Relaxed structures from a DFT study of an O vacancy holding one H in amorphous In-Ga-Zn oxide (In:Ga:Zn = 10:1:1)

They can include metastable forms and reference structures, such as a clean host or a free molecule. Learned potentials proposed many of the starting structures, and made any amorphous part.

A periodic cell (Ga6HIn60O104Zn6, charge +1), relaxed in r2SCAN:
177
Lattice="13.4252 0 0 0 13.4252 0 0 0 13.4252" pbc="T T T"
O 6.302 10.328 0.008
O 5.809 0.305 0.216
In 10.403 3.272 0.205
O 11.462 12.423 0.162
O 12.37 3.93 0.311
In 0.408 2.397 0.537
O 1.862 0.412 0.688
In 9.03 6.059 0.742
O 0.785 6.274 0.677
O 9.882 1.378 0.822
O 3.181 9.28 0.879
In 2.626 7.186 1.016
O 11.003 6.854 1.133
In 3.924 13.225 1.147
In 6.155 2.249 1.254
O 0.962 11.058 1.444
In 7.229 12.688 1.466
O 3.813 5.5 1.61
O 4.148 1.942 1.675
In 5.822 5.947 1.707
In 12.362 10.586 1.695
O 9.398 4.251 1.786
In 12.806 5.258 1.843
O 10.426 9.698 1.755
In 2.995 3.613 1.851
In 5.455 9.87 1.936
In 11.085 0.192 1.993
O 12.943 1.315 2.122
O 0.986 3.694 2.251
O 5.418 11.997 2.329
O 6.226 3.999 2.536
O 7.193 1.111 2.603
O 7.861 6.332 2.626
O 5.522 7.779 2.642
O 8.998 12.44 2.592
In 0.905 13.101 2.571
In 2.272 10.035 2.78
O 2.815 12.209 2.844
O 7.38 9.728 2.875
O 2.241 7.782 2.994
In 11.102 7.903 2.957
O 12.338 12.257 2.981
O 12.748 9.131 3.19
In 8.155 4.311 3.406
Ga 7.472 7.969 3.424
In 9.26 10.49 3.358
O 12.579 6.444 3.532
O 11.891 3.822 3.721
O 4.235 9.883 3.736
O 1.695 1.16 3.902
In 0.183 2.587 3.937
In 8.538 0.644 4.028
O 10.598 0.888 4.04
O 9.389 8.327 4.084
Zn 5.246 4.087 4.25
In 3.905 7.825 4.338
O 3.491 3.378 4.359
In 0.576 7.91 4.407
In 4.178 12.027 4.4
Zn 10.756 2.724 4.793
O 8.761 2.816 4.844
O 1.649 9.675 4.756
O 4.495 5.819 4.895
O 4.66 0.655 4.951
Ga 3.115 1.648 4.969
O 10.259 11.298 4.979
In 11.69 12.808 5.107
O 0.805 4.215 5.17
O 6.887 4.63 5.247
O 6.96 7.71 5.188
In 12.45 5.263 5.308
O 0.2 12.337 5.377
In 2.614 5.005 5.606
O 2.217 7.094 5.669
O 7.982 13.246 5.813
O 12.602 1.443 5.854
O 5.459 11.514 5.943
O 12.991 7.149 6.111
In 8.808 8.051 6.247
O 2.746 12.19 6.239
In 6.09 9.578 6.309
O 8.086 9.934 6.272
Ga 7.807 3.446 6.371
In 5.9 6.281 6.431
O 4.582 8.145 6.399
In 1.133 10.748 6.376
In 6.069 0.264 6.461
O 11.146 4.036 6.454
O 2.227 1.784 6.599
O 10.441 6.947 6.58
In 9.089 11.638 6.688
In 0.88 0.226 6.862
H 12.84 9.529 7.019
O 6.737 2.194 7.184
Ga 11.879 8.047 7.321
O 10.927 12.407 7.466
In 12.182 2.568 7.576
O 8.588 4.566 7.577
In 2.743 7.821 7.573
O 2.719 5.091 7.721
In 3.952 11.37 7.749
O 7.137 7.443 7.837
O 0.139 4.068 7.981
In 10.485 5.418 8.003
O 2.356 9.848 7.97
O 10.6 9.32 8.13
O 0.364 11.905 8.089
O 5.71 4.918 8.18
Zn 11.98 10.914 8.228
O 5.296 13.005 8.249
In 1.936 3.014 8.297
O 5.665 10.149 8.363
O 8.387 11.962 8.657
O 0.311 1.468 8.752
O 12.212 6.935 8.8
O 10.791 1.7 8.918
O 3.801 2.398 8.918
In 5.915 2.868 9.023
In 0.523 5.65 9.149
In 7.593 5.721 9.076
O 4.15 7.325 9.191
Zn 6.573 11.768 9.192
In 9.896 13.226 9.194
In 3.97 5.224 9.449
O 1.481 7.496 9.375
O 9.452 6.613 9.618
In 5.99 8.45 9.557
O 3.125 12.04 9.596
O 11.008 4.267 9.673
In 4.039 0.46 9.788
In 1.325 11.046 9.774
In 9.76 8.766 9.972
O 12.704 10.222 10.01
O 7.653 3.789 10.13
O 5.865 1.279 10.325
In 9.534 2.863 10.316
O 2.064 4.452 10.329
In 12.447 1.371 10.465
In 13.171 8.221 10.592
O 7.744 9.076 10.637
O 6.471 6.506 10.694
O 11.364 12.946 10.719
O 8.785 0.844 10.768
In 3.081 8.074 10.891
O 4.8 4.013 10.953
In 11.001 5.801 11.097
O 4.723 9.327 11.135
O 6.325 11.837 11.132
O 13.185 6.037 11.156
O 11.192 7.876 11.342
O 1.54 9.403 11.317
O 3.003 1.085 11.466
Zn 3.183 3.005 11.523
O 10.006 10.292 11.656
O 0.858 12.014 11.747
O 10.915 2.207 11.775
In 12.073 11.286 11.844
In 6.937 0.588 11.879
In 6.61 4.41 11.897
Zn 7.428 7.461 12.01
O 0.234 1.433 12.096
In 7.977 10.679 12.099
Ga 5.031 10.861 12.125
Ga 1.621 0.212 12.272
In 1.328 5.277 12.334
O 9.661 4.885 12.411
O 2.922 6.684 12.365
In 10.1 0.239 12.475
O 7.112 2.649 12.886
O 3.624 11.765 12.905
O 8.294 12.595 12.99
O 12.551 9.696 13.146
In 1.884 10.543 13.067
O 2.155 3.514 13.163
In 10.662 8.707 13.246
O 8.709 7.963 13.254
O 6.913 5.83 13.381

A periodic cell (Ga6HIn60O104Zn6, charge +1), relaxed in HSE06:
177
Lattice="13.4252 0 0 0 13.4252 0 0 0 13.4252" pbc="T T T"
O 5.814 0.328 0.244
In 10.369 3.274 0.241
O 11.438 12.448 0.168
O 12.31 3.988 0.324
In 0.35 2.497 0.452
O 0.842 6.362 0.544
O 1.951 0.385 0.664
In 9.026 6.045 0.733
O 9.899 1.377 0.865
O 3.223 9.293 0.879
In 2.681 7.232 0.981
O 11.017 6.857 1.136
In 3.955 13.199 1.128
In 6.176 2.272 1.287
O 1.001 11.032 1.436
In 3.023 3.663 1.479
O 3.858 5.524 1.49
In 7.237 12.717 1.497
O 4.158 2.013 1.638
In 12.808 5.462 1.666
In 12.406 10.561 1.726
O 9.355 4.251 1.786
In 5.862 5.914 1.755
O 10.451 9.699 1.769
In 5.474 9.834 1.903
In 11.205 0.233 1.957
O 13.042 1.355 2.046
O 1.065 3.801 2.077
O 5.44 11.957 2.272
In 0.998 13.161 2.546
O 7.201 1.127 2.627
O 6.231 3.989 2.615
O 7.89 6.32 2.643
O 5.545 7.756 2.637
O 8.961 12.426 2.622
O 7.39 9.702 2.847
In 2.298 10.05 2.792
O 2.862 12.229 2.839
O 2.26 7.781 2.977
In 11.089 7.892 2.975
O 12.447 12.278 2.953
O 12.741 9.076 3.167
In 9.254 10.489 3.328
Ga 7.489 7.959 3.421
In 8.187 4.3 3.457
O 12.568 6.395 3.48
In 0.334 2.745 3.745
O 4.246 9.859 3.701
O 11.934 3.693 3.836
O 1.709 1.238 3.921
In 8.6 0.672 4.004
O 10.658 0.827 3.961
O 9.394 8.342 4.079
Zn 5.252 3.982 4.341
In 3.935 7.813 4.312
In 0.586 7.89 4.392
In 4.287 11.99 4.369
O 1.525 9.716 4.707
O 4.539 5.825 4.849
O 8.846 2.815 4.878
O 4.625 0.601 5.015
Zn 10.896 2.56 4.979
O 3.639 3.274 4.976
O 10.247 11.271 4.977
In 11.678 12.743 5.027
O 0.898 4.281 5.075
Ga 3.046 1.535 5.182
O 6.996 7.737 5.192
O 6.942 4.62 5.272
In 12.487 5.211 5.278
O 0.181 12.47 5.478
In 2.677 5.04 5.644
O 2.258 7.131 5.668
O 5.731 11.552 5.785
O 8.071 13.342 5.817
O 12.981 7.11 6.048
O 2.966 11.926 6.087
O 12.189 1.405 6.188
In 8.823 8.082 6.244
In 6.118 9.614 6.276
In 1.199 10.858 6.329
In 6.12 0.237 6.435
Ga 7.85 3.422 6.394
In 5.938 6.284 6.397
O 4.62 8.171 6.361
O 8.117 9.931 6.415
O 11.16 4.154 6.521
O 10.436 7 6.58
In 9.073 11.685 6.683
O 2.045 1.521 6.759
H 12.801 9.498 7.004
In 0.392 0.314 7.115
O 6.753 2.182 7.2
Ga 11.906 8.046 7.289
In 2.774 7.885 7.543
O 8.595 4.548 7.621
O 10.882 12.329 7.577
O 2.677 5.109 7.738
In 12.002 2.739 7.816
O 7.134 7.407 7.845
In 3.949 11.329 7.769
O 0.166 4.064 7.946
In 10.451 5.495 8.01
O 2.311 9.861 7.971
O 0.339 11.857 8.109
In 1.916 2.998 8.229
O 5.704 4.91 8.154
O 10.613 9.266 8.213
O 5.254 12.988 8.196
O 5.649 10.146 8.33
Zn 11.938 10.841 8.273
O 8.3 12.065 8.613
O 12.241 6.925 8.761
O 0.148 1.542 8.903
O 3.759 2.417 8.915
O 10.658 1.685 9.025
In 5.897 2.861 9.008
In 0.572 5.674 9.064
In 7.576 5.699 9.084
O 4.154 7.343 9.147
Zn 6.528 11.783 9.19
In 9.837 13.206 9.241
In 3.983 5.252 9.397
O 1.488 7.522 9.354
In 6.008 8.441 9.517
O 10.998 4.237 9.636
O 9.447 6.581 9.648
O 3.091 12.037 9.563
In 3.997 0.453 9.717
In 1.311 11.029 9.791
In 9.751 8.727 10.011
O 12.707 10.213 10.062
O 7.62 3.782 10.155
O 5.813 1.259 10.302
O 2.084 4.512 10.283
In 9.477 2.867 10.373
In 13.156 8.201 10.541
In 12.343 1.338 10.575
O 7.736 9.06 10.638
O 6.468 6.5 10.693
In 3.083 8.105 10.836
O 11.286 12.923 10.78
O 8.732 0.835 10.856
O 4.795 4.027 10.891
In 11.023 5.769 11.084
O 13.194 6.025 11.087
O 4.72 9.337 11.053
O 6.327 11.826 11.139
Zn 3.151 2.991 11.332
O 1.546 9.402 11.329
O 2.929 1.079 11.369
O 11.206 7.845 11.356
O 9.98 10.264 11.689
O 10.856 2.214 11.829
O 0.855 12.009 11.757
In 6.872 0.592 11.879
In 6.555 4.433 11.894
In 12.062 11.286 11.877
Zn 7.39 7.476 12.034
In 7.962 10.669 12.103
Ga 5.039 10.818 12.101
O 0.185 1.384 12.153
In 1.405 5.368 12.208
Ga 1.615 0.21 12.272
O 2.994 6.732 12.321
O 9.691 4.88 12.412
In 10.023 0.22 12.529
O 7.036 2.675 12.888
O 3.655 11.742 12.879
O 2.104 3.533 12.981
O 8.245 12.564 13.026
In 1.914 10.55 13.063
O 12.515 9.717 13.179
O 8.734 7.921 13.25
In 10.656 8.715 13.251
O 6.903 5.816 13.396
O 6.289 10.199 13.376

A periodic cell (Ga6HIn60O104Zn6, charge +1), relaxed in r2SCAN:
177
Lattice="13.4252 0 0 0 13.4252 0 0 0 13.4252" pbc="T T T"
O 5.829 0.329 0.236
In 10.373 3.227 0.226
O 12.331 3.936 0.246
O 11.47 12.401 0.153
In 0.367 2.41 0.466
O 0.844 6.345 0.486
O 1.916 0.458 0.654
In 9.016 6.003 0.7
O 3.259 9.333 0.82
O 9.901 1.327 0.855
In 2.687 7.244 0.903
O 11.026 6.793 1.07
In 3.944 13.248 1.14
In 6.205 2.266 1.245
O 1.002 11.086 1.406
In 3.008 3.638 1.474
O 3.817 5.511 1.468
In 7.253 12.71 1.505
O 4.178 2.002 1.64
In 12.838 5.39 1.618
In 5.822 5.857 1.726
In 12.4 10.562 1.654
O 9.363 4.209 1.769
O 10.44 9.666 1.754
In 5.424 9.855 1.879
In 11.17 0.162 1.975
O 13.018 1.306 2.096
O 1.039 3.755 2.063
O 5.45 11.991 2.322
O 5.512 7.745 2.548
O 7.244 1.145 2.613
O 6.2 3.941 2.607
O 7.84 6.255 2.571
O 9.007 12.399 2.621
In 0.983 13.134 2.597
O 7.377 9.668 2.767
In 2.301 10.07 2.753
O 2.876 12.24 2.817
O 2.284 7.82 2.882
In 11.119 7.846 2.913
O 12.787 9.021 3.023
O 12.421 12.205 2.959
Ga 7.425 7.91 3.299
In 9.221 10.428 3.329
In 8.176 4.252 3.435
O 12.596 6.355 3.414
O 4.247 9.861 3.702
In 0.34 2.68 3.769
O 11.93 3.652 3.81
O 1.795 1.239 3.923
In 8.622 0.671 4.009
O 10.692 0.744 4.02
O 9.365 8.179 3.969
Zn 5.232 3.903 4.337
In 3.952 7.786 4.255
In 0.623 7.879 4.283
In 4.323 12.017 4.353
O 1.456 9.769 4.638
O 4.532 5.779 4.775
O 8.918 2.808 4.89
O 4.699 0.624 5.027
Zn 10.933 2.501 4.967
O 0.95 4.285 4.989
O 10.292 11.051 4.978
In 11.65 12.568 5.025
O 6.918 7.625 5.064
O 3.688 3.247 5.161
O 6.934 4.563 5.236
In 12.538 5.183 5.205
Ga 3.078 1.496 5.266
O 0.193 12.55 5.403
O 2.254 7.161 5.541
In 2.683 5.05 5.671
O 8.096 13.216 5.756
O 12.966 7.12 5.928
O 5.64 11.514 5.893
In 8.735 7.941 6.03
O 2.941 12.032 6.032
O 8.101 9.873 6.094
O 12.241 1.614 6.212
O 4.62 8.117 6.337
In 6.113 9.555 6.303
In 1.218 10.906 6.281
Ga 7.936 3.479 6.394
In 5.902 6.229 6.366
In 6.206 0.235 6.453
O 11.177 4.379 6.543
In 9.088 11.543 6.683
O 2.044 1.478 6.814
O 10.437 7.573 6.967
In 0.313 0.359 7.088
O 6.917 2.183 7.222
Ga 12.277 8.262 7.186
O 10.955 12.3 7.436
O 8.649 4.795 7.467
In 2.791 7.83 7.51
O 2.702 5.539 7.731
In 3.99 11.363 7.68
In 11.989 2.92 7.847
O 0.295 4.099 7.839
O 7.116 7.454 7.778
H 10.125 9.026 7.886
O 2.35 9.859 7.885
In 10.551 5.747 8.014
O 5.71 4.907 8.122
Zn 12.018 10.701 8.096
O 0.346 11.88 8.058
O 5.287 13.029 8.198
O 5.699 10.168 8.342
In 1.874 2.871 8.386
O 10.05 9.779 8.509
O 8.245 12.197 8.489
O 12.338 7.014 8.682
O 3.816 2.429 8.833
O 0.157 1.586 8.916
O 10.691 1.686 8.98
In 5.929 2.857 8.967
In 0.659 5.721 8.984
In 7.604 5.747 9.032
In 9.883 13.189 9.139
O 4.202 7.395 9.18
Zn 6.542 11.802 9.195
In 4.019 5.297 9.403
O 1.512 7.583 9.392
In 6.003 8.471 9.536
O 3.133 12.01 9.529
O 11.017 4.263 9.554
In 4.015 0.451 9.69
O 9.461 6.611 9.716
In 1.328 11.02 9.729
O 12.693 10.208 9.999
O 7.656 3.794 10.059
O 2.111 4.432 10.197
In 9.664 8.7 10.231
O 5.795 1.312 10.334
In 9.489 2.849 10.336
In 13.17 8.207 10.526
In 12.341 1.318 10.553
O 6.478 6.47 10.665
O 11.283 12.894 10.73
O 8.752 0.803 10.802
In 3.092 8.144 10.838
O 7.644 9.06 10.762
O 4.812 4.031 10.882
O 13.215 5.97 11.018
In 11.068 5.708 11.119
O 4.717 9.39 11.09
O 6.336 11.87 11.131
O 2.892 1.103 11.297
O 1.54 9.431 11.319
Zn 3.223 2.988 11.358
O 11.246 7.804 11.381
O 0.855 12.022 11.704
O 10.856 2.198 11.803
In 6.612 4.415 11.837
O 9.972 10.246 11.778
In 12.085 11.262 11.825
In 6.904 0.583 11.857
O 0.167 1.353 12.139
Zn 7.321 7.442 12.07
Ga 5.013 10.898 12.092
Ga 1.625 0.207 12.249
In 1.408 5.318 12.162
In 7.943 10.677 12.171
O 3.018 6.687 12.264
O 9.66 4.815 12.368
In 10.05 0.188 12.492
O 7.122 2.666 12.854
O 3.626 11.84 12.858
O 2.126 3.502 12.957
In 1.907 10.584 13.033
O 8.266 12.576 13.036
O 12.561 9.682 13.129
O 8.733 7.891 13.22
In 10.684 8.675 13.271
O 6.883 5.802 13.361
O 6.251 10.314 13.406

A periodic cell (Ga6HIn60O104Zn6, charge +1), relaxed in HSE06:
177
Lattice="13.4252 0 0 0 13.4252 0 0 0 13.4252" pbc="T T T"
O 11.457 12.435 0.131
O 5.828 0.341 0.232
In 10.373 3.24 0.232
O 12.318 3.952 0.278
In 0.364 2.461 0.439
O 0.867 6.359 0.467
O 1.953 0.432 0.633
In 9.019 6 0.703
O 3.268 9.327 0.828
O 9.927 1.343 0.858
In 2.701 7.253 0.907
O 11.027 6.808 1.078
In 3.961 13.232 1.121
In 6.192 2.277 1.249
In 3.023 3.66 1.422
O 3.836 5.522 1.446
O 1.025 11.063 1.394
In 7.241 12.734 1.498
O 4.17 2.021 1.605
In 12.843 5.448 1.575
In 5.834 5.858 1.731
In 12.432 10.539 1.659
O 9.346 4.211 1.767
O 10.463 9.669 1.752
In 11.233 0.2 1.937
In 5.437 9.851 1.884
O 1.069 3.772 2.031
O 13.062 1.322 2.053
O 5.454 11.983 2.299
In 1.023 13.159 2.547
O 7.26 1.167 2.595
O 6.191 3.949 2.618
O 7.848 6.252 2.579
O 5.521 7.731 2.576
O 8.961 12.393 2.614
O 7.375 9.646 2.778
In 2.312 10.071 2.753
O 2.888 12.247 2.81
O 2.291 7.819 2.887
In 11.124 7.843 2.915
O 12.463 12.218 2.908
O 12.783 9.009 3.028
Ga 7.421 7.896 3.317
In 9.215 10.432 3.266
In 8.167 4.24 3.433
O 12.587 6.339 3.392
In 0.382 2.723 3.733
O 4.244 9.859 3.684
O 1.77 1.238 3.931
O 11.955 3.607 3.852
In 8.635 0.663 3.981
O 10.704 0.705 3.989
O 9.381 8.198 3.961
In 3.95 7.792 4.265
In 0.631 7.886 4.282
Zn 5.226 3.918 4.37
In 4.316 12.006 4.357
O 1.43 9.787 4.62
O 4.535 5.792 4.817
O 8.921 2.806 4.884
O 10.236 11.065 4.942
In 11.659 12.497 4.933
O 4.661 0.609 5.046
Zn 10.947 2.449 4.981
O 0.96 4.317 4.977
O 6.966 7.634 5.097
O 3.667 3.251 5.178
O 6.945 4.566 5.238
In 12.535 5.177 5.189
Ga 3.049 1.501 5.279
O 0.149 12.518 5.443
O 2.258 7.182 5.545
In 2.683 5.066 5.684
O 8.068 13.249 5.728
O 12.932 7.127 5.877
O 5.663 11.511 5.861
In 8.783 7.996 6.008
O 2.955 11.971 6.03
O 8.11 9.88 6.233
O 12.18 1.604 6.29
O 4.639 8.135 6.325
In 6.123 9.571 6.328
In 1.217 10.892 6.289
In 6.184 0.237 6.445
Ga 7.931 3.469 6.394
In 5.926 6.245 6.377
O 11.216 4.41 6.574
In 9.069 11.608 6.657
O 1.992 1.437 6.812
O 10.428 7.569 6.99
In 0.24 0.339 7.105
O 6.886 2.188 7.215
Ga 12.279 8.249 7.173
O 8.651 4.761 7.49
In 2.813 7.837 7.51
O 10.923 12.278 7.462
O 2.698 5.583 7.723
In 3.976 11.349 7.695
O 7.088 7.432 7.819
In 11.98 2.937 7.879
O 0.318 4.065 7.887
H 10.13 9.021 7.941
O 2.349 9.845 7.882
In 10.541 5.747 8.022
O 5.705 4.896 8.118
Zn 12.005 10.698 8.117
O 0.351 11.866 8.066
O 5.271 13.012 8.183
In 1.851 2.8 8.397
O 5.679 10.165 8.352
O 8.238 12.241 8.473
O 10.089 9.748 8.586
O 12.361 6.989 8.662
O 3.796 2.405 8.825
O 0.133 1.558 8.944
O 10.683 1.684 9.006
In 5.917 2.855 8.968
In 0.68 5.711 8.983
In 7.606 5.729 9.038
In 9.883 13.187 9.146
O 4.2 7.393 9.19
Zn 6.545 11.804 9.186
In 4.019 5.3 9.378
O 1.511 7.578 9.409
In 6.006 8.458 9.533
O 3.116 12.016 9.518
O 11.004 4.261 9.561
In 4.014 0.44 9.684
O 9.463 6.597 9.723
In 1.317 11.034 9.746
O 12.706 10.213 10.029
O 7.654 3.781 10.071
O 2.135 4.46 10.191
O 5.792 1.292 10.314
In 9.483 2.843 10.337
In 9.647 8.672 10.269
In 13.159 8.201 10.476
In 12.319 1.31 10.576
O 6.495 6.444 10.675
O 11.266 12.893 10.742
O 8.744 0.809 10.824
O 4.817 4.027 10.845
In 3.088 8.154 10.832
O 7.633 9.048 10.776
O 13.218 5.959 11.011
In 11.075 5.707 11.112
O 4.725 9.371 11.084
O 6.347 11.855 11.133
O 2.876 1.106 11.269
Zn 3.214 2.995 11.325
O 1.561 9.453 11.318
O 11.261 7.798 11.379
O 0.858 12.032 11.714
O 10.843 2.206 11.809
In 6.591 4.43 11.828
O 9.953 10.231 11.801
In 12.075 11.266 11.836
In 6.891 0.596 11.854
O 0.166 1.372 12.144
In 1.434 5.356 12.136
Zn 7.3 7.449 12.091
Ga 5.036 10.866 12.09
Ga 1.617 0.222 12.239
In 7.942 10.685 12.17
O 3.024 6.718 12.268
O 9.694 4.831 12.388
In 10.027 0.199 12.5
O 7.061 2.684 12.851
O 2.119 3.53 12.928
O 3.659 11.814 12.854
In 1.937 10.592 13.026
O 8.25 12.583 13.036
O 12.533 9.701 13.141
O 8.756 7.863 13.211
In 10.684 8.673 13.271
O 6.878 5.797 13.368
O 6.265 10.269 13.401

A periodic cell (Ga6HIn60O104Zn6, charge +1), relaxed in r2SCAN:
177
Lattice="13.4252 0 0 0 13.4252 0 0 0 13.4252" pbc="T T T"
O 5.905 0.311 0.191
In 10.219 3.244 0.196
O 11.493 12.362 0.221
In 0.26 2.628 0.437
O 12.135 4.008 0.401
O 0.716 6.526 0.463
O 1.941 0.34 0.649
In 8.965 6.051 0.735
O 9.841 1.316 0.834
O 3.326 9.4 0.907
In 2.652 7.224 1.026
In 3.993 13.302 1.085
In 6.245 2.248 1.219
O 10.952 6.88 1.173
In 7.292 12.647 1.407
O 4.195 1.996 1.531
O 0.967 11.07 1.452
In 12.769 5.472 1.683
In 5.758 5.908 1.65
O 10.434 9.722 1.739
In 12.356 10.641 1.715
In 2.95 3.595 1.804
O 9.289 4.239 1.78
O 3.737 5.512 1.776
In 5.409 9.842 1.822
In 11.117 0.238 2.019
O 12.952 1.389 2.007
O 0.922 3.857 2.151
O 5.448 11.998 2.264
O 6.233 3.983 2.488
O 5.48 7.772 2.544
In 0.935 13.178 2.486
O 7.152 1.05 2.611
O 7.801 6.332 2.601
O 9.004 12.424 2.586
O 7.334 9.741 2.828
In 2.312 10.125 2.819
O 2.205 7.924 2.915
O 2.854 12.263 2.854
In 11.078 7.943 3
O 12.404 12.326 2.997
O 12.706 9.194 3.206
Ga 7.383 7.975 3.348
In 9.22 10.484 3.349
In 8.13 4.317 3.435
O 12.595 6.492 3.495
O 4.287 9.884 3.727
O 1.653 1.255 3.786
In 0.137 2.691 3.815
O 11.799 3.838 3.76
In 8.522 0.637 4.027
O 10.58 0.866 4.039
O 9.325 8.328 4.051
O 3.458 3.35 4.228
Zn 5.21 4.064 4.166
In 4.44 12.063 4.186
In 3.904 7.798 4.255
In 0.57 7.982 4.364
O 4.5 5.811 4.793
O 1.65 9.739 4.789
O 4.626 0.661 4.925
Ga 3.054 1.641 4.925
Zn 10.784 2.671 4.886
O 8.751 2.787 4.855
O 10.263 11.298 4.951
O 0.756 4.275 5.093
O 6.842 7.715 5.109
In 11.7 12.826 5.146
O 6.838 4.585 5.218
In 12.416 5.314 5.268
In 2.607 4.975 5.485
O 2.175 7.059 5.475
O 0.206 12.384 5.465
O 7.892 13.181 5.772
O 12.496 1.449 5.886
O 5.335 11.499 5.95
O 12.837 7.378 6.038
In 8.673 7.984 6.164
In 6.022 9.56 6.258
O 8.043 9.907 6.256
Ga 7.755 3.402 6.351
In 5.823 6.226 6.397
O 4.519 8.101 6.365
In 1.276 10.872 6.397
In 6 0.274 6.481
O 2.115 1.906 6.487
O 11.181 4.057 6.458
O 10.274 6.882 6.583
In 9.072 11.618 6.644
O 2.67 12.434 6.589
In 0.87 0.283 6.96
O 6.713 2.159 7.196
In 2.691 7.775 7.45
Ga 11.72 7.814 7.393
O 8.519 4.541 7.534
O 3.017 4.97 7.52
O 10.937 12.325 7.456
In 12.252 2.632 7.603
O 7.088 7.415 7.766
In 3.967 11.366 7.823
O 0.236 4.118 7.97
In 10.406 5.307 7.998
O 2.355 9.812 7.972
In 2.047 3.116 8.227
O 5.747 4.926 8.165
H 1.2 7.071 8.155
O 10.896 9.274 8.206
O 0.308 11.766 8.151
O 5.675 10.118 8.329
O 5.352 12.97 8.292
Zn 11.991 10.932 8.413
O 8.456 11.874 8.64
O 12.026 6.603 8.741
O 0.332 1.47 8.769
O 3.837 2.257 8.782
O 10.828 1.639 8.888
In 5.867 2.857 9.028
In 7.582 5.718 9.054
Zn 6.64 11.718 9.142
O 3.983 7.401 9.231
In 9.943 13.178 9.162
In 0.406 5.665 9.309
In 4.03 5.301 9.395
In 5.987 8.433 9.522
O 10.838 4.125 9.63
O 9.426 6.582 9.661
O 3.209 11.962 9.723
In 4.035 0.433 9.815
In 1.373 11.03 9.835
In 9.902 8.635 10.038
O 7.616 3.769 10.091
O 2.217 4.477 10.198
O 12.789 10.187 10.202
In 9.44 2.751 10.266
O 5.825 1.297 10.39
In 12.409 1.47 10.458
O 6.409 6.546 10.618
O 7.83 9.043 10.568
O 8.777 0.759 10.698
O 1.211 7.126 10.702
O 11.376 12.962 10.745
O 4.84 3.996 10.887
In 11.031 5.594 11.121
In 3.174 8.056 11.102
O 6.424 11.816 11.077
O 13.021 5.009 11.173
O 4.856 9.291 11.182
O 2.92 1.173 11.398
In 13.279 8.476 11.423
Zn 3.166 3.082 11.475
O 11.302 7.681 11.464
O 1.795 9.587 11.459
O 10.1 10.194 11.662
In 6.978 0.522 11.83
O 10.822 2.19 11.791
O 0.872 12.091 11.783
In 6.637 4.346 11.884
In 12.14 11.36 11.892
Zn 7.399 7.439 11.958
In 8.05 10.62 12.034
O 0.127 1.462 12.143
Ga 5.136 10.874 12.082
In 1.399 5.419 12.186
Ga 1.572 0.328 12.263
O 9.534 4.883 12.412
In 10.124 0.218 12.476
O 3.241 6.605 12.547
O 7.265 2.622 12.871
O 3.803 11.874 12.853
O 8.369 12.531 12.938
O 2.108 3.601 13.11
O 12.575 9.616 13.125
In 2.071 10.774 13.14
O 8.646 7.959 13.244
O 6.854 5.816 13.329
In 10.603 8.677 13.278
O 6.398 10.397 13.421
